Relaxed structures: CuMn4GaSe8

One point defect at a time was put into CuMn4GaSe8: Ga-on-Mn antisite; Se vacancy (next to 1 Ga and 3 Mn). The perfect cell has 28 atoms. Its lattice was held, and the atoms relaxed.

CuMn4GaSe8 (I-4m2), spin-polarized, relaxed in r2SCAN:
{"group": "I-4m2", "cell": {"a": 7.504, "c": 10.612}, "sites": [["Cu", "2a", 0, 0, 0], ["Ga", "2d", 0, 0.5, 0.75], ["Mn", "8i", 0, 0.2585, 0.3704], ["Se", "8i", 0, 0.2348, 0.6172], ["Se", "8i", 0, 0.2597, 0.1299]]}

A neutral Ga-on-Mn antisite in CuMn4GaSe8 (I-4m2), 28-atom cell, spin-polarized, relaxed in r2SCAN:
28
Lattice="0 5.306 -5.306 0 5.306 5.306 10.612 0 0" pbc="T T T"
Cu 0.003 5.304 -5.304
Se 4.057 4.076 -4.076
Ga 6.693 3.905 -3.905
Se 9.233 3.918 -3.918
Ga 2.652 2.658 -2.658
Ga 7.959 7.952 -2.646
Mn 6.687 1.369 -1.369
Se 9.244 1.368 -1.368
Se 6.689 3.922 -1.368
Mn 9.241 3.928 -1.367
Mn 1.374 6.682 -1.376
Se 3.932 6.689 -1.383
Se 4.054 1.257 -1.257
Se 1.247 4.068 -1.251
Se 9.367 6.553 -1.247
Cu 5.287 5.314 -0.008
Se 6.537 1.249 1.24
Se 9.365 4.056 1.25
Se 1.247 6.557 1.238
Se 1.381 1.377 1.376
Mn 3.932 1.377 1.367
Mn 1.373 3.937 1.369
Se 3.927 3.93 1.376
Se 6.689 6.674 1.384
Mn 9.241 6.673 1.378
Se 1.381 3.93 3.929
Mn 3.932 3.939 3.929
Se 6.537 4.066 4.057

A neutral Ga-on-Mn antisite in CuMn4GaSe8 (I-4m2), 28-atom cell, spin-polarized, relaxed in PBEsol:
28
Lattice="0 5.1826 -5.1827 0 5.1826 5.1827 10.3653 0 0" pbc="T T T"
Cu 0.007 5.169 -5.169
Se 3.915 4.061 -4.061
Ga 6.52 3.837 -3.837
Se 9.07 3.784 -3.784
Ga 2.581 2.613 -2.613
Ga 7.779 7.771 -2.589
Se 3.828 6.561 -1.378
Mn 6.518 1.332 -1.332
Se 9.008 1.334 -1.334
Se 6.57 3.783 -1.302
Mn 9.045 3.814 -1.317
Mn 1.35 6.53 -1.347
Se 3.983 1.206 -1.206
Se 1.2 4.003 -1.155
Se 9.18 6.351 -1.169
Cu 5.182 5.198 -0.015
Se 6.31 1.255 1.154
Se 9.236 3.981 1.202
Se 1.2 6.337 1.18
Mn 3.816 1.377 1.325
Se 3.803 3.836 1.346
Se 1.36 1.37 1.36
Mn 1.369 3.82 1.362
Se 6.57 6.484 1.399
Mn 9.045 6.5 1.368
Se 1.36 3.822 3.813
Mn 3.816 3.857 3.806
Se 6.31 4.029 3.927

A neutral Se vacancy (next to 1 Ga and 3 Mn) in CuMn4GaSe8 (I-4m2), 28-atom cell, spin-polarized, relaxed in r2SCAN:
27
Lattice="0 5.306 -5.306 0 5.306 5.306 10.612 0 0" pbc="T T T"
Cu 0.066 5.281 -5.281
Se 4.014 4.165 -4.165
Mn 6.605 3.973 -3.973
Se 9.192 3.961 -3.961
Mn 3.935 6.655 -3.767
Ga 2.925 2.384 -2.384
Mn 6.873 1.372 -1.372
Se 9.388 1.409 -1.409
Se 6.654 3.887 -1.402
Mn 9.229 3.972 -1.405
Mn 1.332 6.674 -1.368
Se 1.188 4.107 -1.293
Se 9.286 6.609 -1.303
Mn 3.935 9.073 -1.349
Se 3.9 6.545 -1.239
Cu 5.362 5.222 0.084
Se 6.473 1.29 1.175
Se 9.313 4.097 1.209
Se 1.188 6.599 1.199
Mn 1.324 4.017 1.289
Mn 9.229 6.711 1.334
Se 1.422 1.435 1.355
Se 3.897 3.886 1.42
Se 6.654 6.707 1.419
Ga 7.888 2.714 2.592
Se 1.422 3.951 3.871
Se 6.473 4.131 4.016

A neutral Se vacancy (next to 1 Ga and 3 Mn) in CuMn4GaSe8 (I-4m2), 28-atom cell, spin-polarized, relaxed in PBEsol:
27
Lattice="0 5.1826 -5.1827 0 5.1826 5.1827 10.3653 0 0" pbc="T T T"
Cu 0.05 5.176 -5.176
Se 3.892 4.033 -4.033
Mn 6.43 3.91 -3.91
Se 8.961 3.864 -3.864
Mn 3.803 6.491 -3.702
Ga 3.043 2.172 -2.172
Mn 6.664 1.394 -1.395
Se 9.143 1.401 -1.401
Se 6.548 3.846 -1.407
Mn 9.059 3.882 -1.378
Se 1.197 3.982 -1.254
Mn 1.297 6.487 -1.304
Mn 3.803 8.885 -1.309
Se 3.773 6.404 -1.221
Se 9.143 6.407 -1.224
Cu 5.228 5.097 0.086
Se 6.265 1.256 1.073
Se 9.13 4.048 1.134
Se 1.197 6.437 1.201
Mn 1.273 3.925 1.258
Se 6.548 6.59 1.336
Mn 9.059 6.561 1.301
Se 1.351 1.409 1.366
Se 3.768 3.792 1.391
Ga 7.69 2.646 2.537
Se 1.351 3.817 3.774
Se 6.265 4.109 3.927
